Relaxed point defects in Mg2ZnSeS2 (Cmc21)

Each is one defect in a periodic cell, named by the atoms that it adds and removes. Nearby atoms may have rearranged, and its site needn't be the most stable one. Unless it was free, the lattice is the bulk crystal's, which may come from another functional.

Zn in place of one Se atom (Mg16S16Se7Zn9, charge +3, atomic moments summing to 0.5 μB), loosely relaxed in r2SCAN:
48
Lattice="0 6.9721 -6.5313 0 6.9721 6.5313 11.9911 0 0" pbc="T T T"
Se 5.889 8.039 -4.208
Se 0.002 4.58 -4.087
S 7.925 4.683 -4.053
S 9.967 8.078 -4.139
S 4.027 4.654 -4.038
S 1.933 8.146 -4.016
Zn 11.931 9.156 -3.745
Mg 7.919 9.288 -3.473
Zn 5.962 5.757 -3.361
Mg 3.935 9.385 -3.294
Mg 2.075 5.829 -3.201
Mg 9.907 5.798 -3.219
Zn 10.413 10.332 -1.676
S 8.178 9.396 -0.969
Se 5.987 12.847 -0.968
Se 0.035 2.339 -0.867
Se 6.039 5.905 -0.917
S 10.064 12.626 -0.855
S 4.069 2.304 -0.825
S 7.934 2.268 -0.808
S 10.067 5.734 -0.775
S 1.951 5.757 -0.755
S 4.095 9.335 -0.841
S 2.012 12.773 -0.781
Zn 5.973 1.185 -0.117
Mg 9.925 1.153 -0.073
Zn 0.019 4.647 -0.058
Zn 5.975 8.18 -0.127
Mg 2.132 1.155 0.036
Mg 4.004 4.584 -0.023
Mg 8.027 4.564 -0.018
Mg 4.008 11.613 0.069
Mg 7.933 11.647 0.075
Mg 2.5 7.876 0.175
Mg 9.635 7.86 0.17
Zn 0.101 12.16 0.184
Se 6.048 8.084 2.296
S 4.031 4.698 2.42
S 7.966 4.667 2.431
Se 11.936 4.573 2.477
S 1.98 8.139 2.484
S 10.05 8.24 2.48
Zn 5.992 5.753 3.108
Mg 9.877 5.949 3.173
Zn 0.064 9.22 3.205
Mg 2.073 5.83 3.298
Mg 4 9.322 3.279
Mg 8.008 9.372 3.297

Zn in place of one Se atom (Mg16S16Se7Zn9, charge -1, atomic moments summing to 0.4 μB), relaxed in r2SCAN:
48
Lattice="0 6.9721 -6.5313 0 6.9721 6.5313 11.9911 0 0" pbc="T T T"
S 9.82 8.018 -4.325
Se 5.913 8.088 -4.152
Se 0.044 4.636 -4.061
S 7.924 4.623 -4.126
S 1.868 8.195 -4.05
S 4.026 4.682 -4.044
Zn 6.003 5.754 -3.371
Zn 11.656 9.109 -3.397
Mg 9.908 5.813 -3.32
Mg 8.026 9.284 -3.276
Mg 2.06 5.927 -3.198
Mg 3.853 9.343 -3.229
Zn 11.882 9.567 -1.133
S 7.935 2.268 -0.879
Se 11.983 2.394 -0.905
S 9.98 5.696 -0.874
Se 6.011 5.876 -0.903
Se 6.101 12.835 -0.893
S 4.065 2.408 -0.766
S 1.949 5.957 -0.751
S 8.01 9.22 -0.814
S 4.001 9.292 -0.771
S 10.226 12.594 -0.848
S 2.168 12.94 -0.778
Mg 9.943 0.994 -0.206
Zn 0.017 4.752 -0.151
Zn 5.99 1.222 -0.089
Mg 10.066 7.976 -0.051
Zn 5.996 8.21 -0.122
Mg 8.178 11.555 -0.052
Mg 8.026 4.55 -0.004
Mg 3.923 4.727 0.039
Zn 0.511 11.49 0.044
Mg 4.034 11.615 0.021
Mg 2.066 1.249 0.057
Mg 1.863 8.325 0.144
Se 0.027 4.566 2.269
Se 5.962 8.063 2.349
S 7.961 4.636 2.451
S 4.036 4.683 2.494
S 10.041 8.111 2.458
S 1.961 8.157 2.562
Zn 6.015 5.748 3.177
Mg 8.032 9.29 3.204
Zn 11.98 9.259 3.177
Mg 2.004 5.818 3.312
Mg 10.015 5.766 3.254
Mg 3.951 9.347 3.317

Zn in place of one Se atom (Mg16S16Se7Zn9, charge -3, atomic moments summing to 0.4 μB), relaxed in r2SCAN:
48
Lattice="0 6.9721 -6.5313 0 6.9721 6.5313 11.9911 0 0" pbc="T T T"
S 10.103 8.041 -4.253
S 2.169 8.076 -4.212
S 4.09 4.645 -4.105
S 8.03 4.613 -4.13
Se 0.075 4.674 -4.052
Se 6.194 8.121 -4.102
Zn 6.073 5.77 -3.446
Mg 9.964 5.858 -3.262
Mg 4.055 9.29 -3.283
Mg 2.133 5.871 -3.213
Zn 0.186 8.889 -3.096
Mg 8.714 9.43 -2.837
Zn 11.106 9.761 -1.193
S 7.888 2.352 -0.855
Se 0.03 2.469 -0.938
Se 5.942 5.805 -0.931
S 2.125 12.86 -0.908
S 4.067 2.32 -0.833
S 9.935 5.758 -0.794
S 1.968 5.95 -0.781
S 3.794 9.288 -0.839
Se 6.193 12.755 -0.822
S 10.208 12.927 -0.805
S 7.6 9.114 -0.653
Mg 1.37 8.559 -0.347
Mg 2.053 1.157 -0.08
Mg 9.928 1.227 -0.1
Zn 0.02 4.823 -0.121
Zn 5.642 8.102 -0.074
Mg 8.528 11.33 -0.082
Mg 4.023 11.603 -0.059
Zn 6.022 1.153 -0.026
Mg 3.882 4.637 0.002
Zn 0.297 11.428 -0.047
Mg 7.986 4.598 0.077
Mg 9.752 8.08 0.078
Se 0.077 4.517 2.295
S 1.873 8.204 2.316
Se 5.894 7.989 2.41
S 8.028 4.62 2.529
S 4.075 4.652 2.456
S 9.983 8.109 2.546
Zn 11.964 9.289 3.132
Mg 2.024 5.884 3.17
Mg 3.858 9.303 3.232
Mg 7.97 9.296 3.228
Zn 6.048 5.677 3.266
Mg 10.085 5.756 3.332

One interstitial Mg atom (Mg33S32Se16Zn16, charge +2), relaxed in r2SCAN:
97
Lattice="11.9911 -6.9721 0 -11.9911 -6.9721 0 0 -6.9721 -13.0627" pbc="T T T"
Mg -3.941 -16.307 -13.017
Mg 3.939 -16.307 -13.018
Mg -7.982 -16.233 -13.045
Mg 7.98 -16.232 -13.043
Mg -9.935 -12.887 -13.012
Mg 9.93 -12.888 -13.012
Mg -0.002 -13.979 -12.013
Se -0.002 -16.299 -10.688
Se -5.985 -12.875 -10.693
Se 5.979 -12.874 -10.692
S -1.891 -12.846 -10.704
S 1.888 -12.847 -10.702
Se -0.002 -9.345 -10.653
S -4.064 -16.29 -10.579
S 4.061 -16.29 -10.579
S -10.03 -12.768 -10.566
S 10.026 -12.767 -10.566
S -4.018 -9.291 -10.596
S 4.015 -9.291 -10.597
Zn -6.017 -15.193 -9.862
Zn 6.013 -15.194 -9.861
Zn -0.002 -18.752 -9.808
Mg -3.96 -11.597 -9.8
Zn -0.002 -11.606 -9.806
Mg 3.956 -11.596 -9.797
Mg -2.13 -15.143 -9.691
Mg 2.126 -15.145 -9.691
Mg -8.015 -11.623 -9.746
Mg 8.01 -11.623 -9.746
Mg -2.057 -8.105 -9.732
Mg 2.053 -8.106 -9.733
S -4.02 -11.661 -7.361
S 4.015 -11.662 -7.359
Se -0.003 -11.583 -7.391
Se -5.979 -8.098 -7.417
Se 5.973 -8.098 -7.418
Se -0.004 -4.605 -7.381
S -1.955 -15.15 -7.282
S 1.951 -15.15 -7.282
S -7.954 -11.658 -7.302
S 7.949 -11.658 -7.302
S -1.956 -8.164 -7.289
S 1.952 -8.164 -7.29
Zn -0.002 -16.241 -6.555
Zn -5.983 -12.744 -6.637
Zn 5.978 -12.744 -6.635
Zn -0.002 -9.242 -6.588
Mg -2.062 -12.837 -6.491
Mg 2.056 -12.836 -6.491
Mg -3.944 -9.355 -6.494
Mg 3.938 -9.355 -6.494
Mg -8.021 -9.341 -6.507
Mg 8.016 -9.34 -6.507
Mg -2.061 -5.858 -6.469
Mg 2.055 -5.858 -6.471
Se -6.035 -5.878 -4.181
Se 6.029 -5.878 -4.183
S -1.962 -12.789 -4.053
S 1.957 -12.789 -4.053
Se -0.002 -9.374 -4.115
S -7.942 -9.255 -4.067
S 7.937 -9.255 -4.066
Se -0.003 -2.431 -4.096
S -4.02 -9.285 -4.034
S 4.016 -9.284 -4.033
S -1.977 -5.797 -3.997
S 1.972 -5.798 -4
Zn -0.002 -11.716 -3.408
Zn -5.983 -8.187 -3.366
Zn 5.979 -8.186 -3.366
Zn -0.002 -4.75 -3.326
Mg -4.011 -4.596 -3.327
Mg 4.006 -4.597 -3.328
Mg -3.942 -11.6 -3.238
Mg 3.937 -11.599 -3.237
Mg -9.943 -8.125 -3.238
Mg -2.038 -8.114 -3.227
Mg 2.033 -8.113 -3.226
Mg 9.939 -8.124 -3.238
Se -0.002 -11.718 -0.927
Se -5.939 -8.041 -0.901
Se 5.937 -8.041 -0.9
S 4.209 -4.551 -0.879
S -4.211 -4.55 -0.877
S -3.981 -11.639 -0.78
S 3.977 -11.639 -0.78
S -10.042 -8.217 -0.781
S 10.039 -8.217 -0.781
Se -0.001 -4.717 -0.785
S -1.878 -8.104 -0.694
S 1.876 -8.103 -0.693
Zn 0.001 -9.509 -0.156
Zn -6.067 -5.747 -0.08
Mg -2.316 -5.712 -0.142
Mg 2.315 -5.71 -0.137
Zn 6.064 -5.746 -0.079
Zn -0.001 -2.306 -0.037

One interstitial Zn atom (Mg32S32Se16Zn17, charge +2), relaxed in r2SCAN:
97
Lattice="11.9911 -6.9721 0 -11.9911 -6.9721 0 0 -6.9721 -13.0627" pbc="T T T"
Zn 0 -13.916 -11.27
Se -0.001 -16.229 -10.706
Se -5.979 -12.863 -10.734
Se 5.978 -12.863 -10.734
S -1.91 -12.795 -10.674
S 1.911 -12.795 -10.674
Se 0 -9.275 -10.719
S -4.088 -16.283 -10.632
S 4.087 -16.283 -10.632
S -10.02 -12.741 -10.618
S 10.02 -12.74 -10.618
S -4.018 -9.274 -10.635
S 4.018 -9.273 -10.635
Zn -6.021 -15.171 -9.891
Zn 6.021 -15.172 -9.892
Zn 0 -18.914 -9.77
Mg -8.002 -11.606 -9.784
Mg 8.001 -11.606 -9.784
Mg -4.027 -11.547 -9.792
Zn -0.001 -11.451 -9.755
Mg 4.027 -11.547 -9.792
Mg -2.071 -8.081 -9.775
Mg 2.07 -8.081 -9.774
Mg -2.201 -15.152 -9.688
Mg 2.2 -15.152 -9.688
Se -5.988 -8.075 -7.451
Se 5.987 -8.075 -7.451
S -4.026 -11.639 -7.37
Se 0 -11.551 -7.377
S 4.025 -11.638 -7.369
Se -0.001 -4.576 -7.403
S -1.964 -15.117 -7.299
S 1.964 -15.117 -7.299
S -7.947 -11.629 -7.344
S 7.946 -11.628 -7.344
S -1.954 -8.138 -7.335
S 1.953 -8.138 -7.335
Zn -0.001 -16.191 -6.591
Zn -5.993 -12.725 -6.646
Zn 5.992 -12.725 -6.647
Zn 0 -9.194 -6.596
Mg -2.068 -12.807 -6.492
Mg 2.067 -12.807 -6.492
Mg -8.015 -9.325 -6.511
Mg -3.946 -9.323 -6.531
Mg 3.945 -9.323 -6.53
Mg 8.014 -9.325 -6.511
Mg -2.071 -5.834 -6.502
Mg 2.07 -5.834 -6.502
Se -6.013 -5.855 -4.197
Se 6.012 -5.855 -4.197
S -1.951 -12.751 -4.061
S 1.95 -12.751 -4.061
S -7.948 -9.252 -4.077
S -4.041 -9.273 -4.083
Se 0 -9.335 -4.147
S 4.04 -9.273 -4.083
S 7.947 -9.252 -4.077
S -1.966 -5.774 -4.05
S 1.965 -5.774 -4.05
Se 0 -2.379 -4.146
Zn 0 -11.663 -3.376
Zn -5.99 -8.171 -3.392
Zn 5.99 -8.171 -3.392
Zn 0 -4.705 -3.37
Mg -3.949 -11.579 -3.272
Mg 3.948 -11.579 -3.273
Mg -9.94 -8.093 -3.268
Mg -2.061 -8.095 -3.284
Mg 2.061 -8.095 -3.284
Mg 9.94 -8.092 -3.268
Mg -3.984 -4.59 -3.311
Mg 3.983 -4.59 -3.311
Se 0 -11.563 -0.903
Se -5.976 -8.051 -0.933
Se 5.975 -8.051 -0.933
S -4.12 -4.599 -0.856
Se 0 -4.624 -0.868
S 4.119 -4.598 -0.856
S -4.017 -11.629 -0.821
S 4.016 -11.629 -0.821
S -10.042 -8.153 -0.815
S 10.042 -8.153 -0.814
S -1.961 -8.124 -0.803
S 1.96 -8.124 -0.803
Zn -0.001 -9.258 -0.23
Mg -2.169 -5.777 -0.167
Mg 2.169 -5.777 -0.166
Zn -6.03 -5.746 -0.134
Zn 6.029 -5.746 -0.134
Zn 0 -2.267 -0.133
Mg -8.021 -9.276 -0.029
Mg -3.965 -9.327 -0.021
Mg 3.964 -9.327 -0.021
Mg 8.02 -9.276 -0.029
Mg -9.945 -5.844 -0.02
Mg 9.944 -5.843 -0.02
